Relaxed surfaces of Tb3Nd3CrTeBi (P-6)

Miller indices refer to the conventional cell with roughly a = 8.2 Å, c = 4.3 Å. A slab's termination, or an adsorbate's site, needn't be the most stable one. Unless it was free, the lattice is the bulk crystal's, which may come from another functional.

A (11-20) slab (4 Bi, 4 Cr, 12 Nd, 12 Tb and 4 Te atoms, net moment 1.4 μB), relaxed in PBEsol with the first 15 atoms held:
36
Lattice="4.2636 0 0 0 14.3682 0 0 0 30.8748" pbc="T T F"
Cr 0 0 12.879
Bi 2.132 4.789 12.879
Te 2.132 9.579 12.879
Nd 0 7.196 13.703
Nd 0 11.484 14.53
Nd 0 2.872 14.551
Tb 2.132 0.001 14.819
Tb 2.132 5.503 16.057
Tb 2.132 8.864 16.055
Te 2.132 2.395 17.026
Cr 0 7.184 17.026
Bi 2.132 11.974 17.026
Nd 0 0.012 17.851
Nd 0 4.3 18.677
Nd 0 10.056 18.699
Tb 2.132 5.471 7.772
Tb 2.132 8.925 7.772
Bi 2.132 11.965 8.746
Te 2.132 2.415 8.801
Cr 0 7.159 8.953
Nd 0 14.359 9.506
Nd 0 4.305 10.397
Nd 0 10.075 10.405
Tb 2.132 7.187 10.673
Tb 2.132 1.674 11.908
Tb 2.132 12.692 11.897
Tb 2.132 7.165 18.935
Tb 2.132 1.685 20.234
Tb 2.132 12.679 20.232
Te 2.132 9.528 21.141
Cr 0 0.006 21.197
Bi 2.132 4.843 21.267
Nd 0 7.196 21.696
Nd 0 11.521 22.613
Nd 0 2.792 22.675
Tb 2.132 14.331 23.08

A (10-10) slab (2 Bi, 2 Cr, 6 Nd, 6 Tb and 2 Te atoms, net moment 0.2 μB), relaxed in PBEsol with the first 6 atoms held:
18
Lattice="4.2636 0 0 0 8.2955 0 0 0 28.4598" pbc="T T F"
Tb 2.132 3.178 12.313
Bi 2.132 0 13.026
Nd 0 5.799 13.516
Nd 0 1.672 14.944
Te 2.132 4.148 15.421
Tb 2.132 7.325 16.136
Nd 0 5.912 8.008
Te 2.132 0.019 8.369
Tb 2.132 3.146 8.908
Cr 0 4.105 10.563
Nd 0 0.816 10.655
Tb 2.132 6.04 10.658
Tb 2.132 1.923 17.793
Nd 0 4.981 17.777
Cr 0 0.014 17.876
Tb 2.132 7.28 19.517
Bi 2.132 4.167 20.141
Nd 0 1.806 20.494

A (21-30) slab (4 Bi, 4 Cr, 12 Nd, 12 Tb and 4 Te atoms, net moment 0.3 μB), relaxed in PBEsol with the first 12 atoms held:
36
Lattice="4.2636 0 0 0 21.9478 0 0 0 27.1206" pbc="T T F"
Nd 0 1.576 11.584
Bi 2.132 15.677 11.755
Cr 0 20.38 12.66
Nd 0 5.631 13.206
Nd 0 10.038 13.191
Tb 2.132 18.547 13.296
Tb 2.132 12.908 13.47
Te 2.132 3.135 13.565
Tb 2.132 21.848 13.93
Nd 0 15.686 14.299
Bi 2.132 7.839 14.47
Cr 0 12.542 15.375
Nd 0 3.738 8.006
Tb 2.132 6.689 8.068
Bi 2.132 1.604 9.096
Nd 0 9.36 9.057
Cr 0 6.322 9.89
Tb 2.132 4.509 10.586
Nd 0 17.911 10.697
Tb 2.132 20.786 10.742
Nd 0 13.45 10.788
Te 2.132 11.044 10.874
Tb 2.132 7.784 11.193
Nd 0 2.148 15.899
Tb 2.132 10.718 15.966
Nd 0 19.744 16.003
Tb 2.132 5.027 16.173
Te 2.132 17.258 16.198
Tb 2.132 14.03 16.655
Nd 0 7.765 16.982
Bi 2.132 21.925 17.174
Cr 0 4.687 17.859
Nd 0 11.681 18.401
Tb 2.132 2.753 18.698
Te 2.132 9.275 18.886
Tb 2.132 6.124 19.353

A (12-30) slab (4 Bi, 4 Cr, 12 Nd, 12 Tb and 4 Te atoms, net moment 0.7 μB), relaxed in PBEsol with the first 12 atoms held:
36
Lattice="4.2636 0 0 0 21.9478 0 0 0 27.1032" pbc="T T F"
Nd 0 20.38 11.542
Te 2.132 6.271 11.736
Cr 0 1.568 12.642
Nd 0 11.926 13.191
Nd 0 16.293 13.192
Tb 2.132 3.402 13.276
Tb 2.132 9.039 13.451
Bi 2.132 18.812 13.547
Tb 2.132 0.101 13.913
Nd 0 6.27 14.258
Te 2.132 14.109 14.452
Cr 0 9.406 15.357
Tb 2.132 15.33 8.049
Nd 0 18.185 8.036
Nd 0 12.614 8.976
Te 2.132 20.347 9.133
Cr 0 15.607 9.897
Tb 2.132 17.441 10.57
Tb 2.132 1.186 10.728
Nd 0 4.044 10.694
Bi 2.132 10.874 10.74
Nd 0 8.48 10.756
Tb 2.132 14.166 11.181
Tb 2.132 11.23 15.942
Nd 0 19.791 15.89
Nd 0 2.23 15.981
Bi 2.132 4.688 16.218
Tb 2.132 16.915 16.16
Tb 2.132 7.882 16.625
Nd 0 14.186 16.951
Te 2.132 0 17.105
Cr 0 17.308 17.842
Nd 0 10.293 18.44
Tb 2.132 19.168 18.69
Bi 2.132 12.653 18.919
Tb 2.132 15.801 19.337
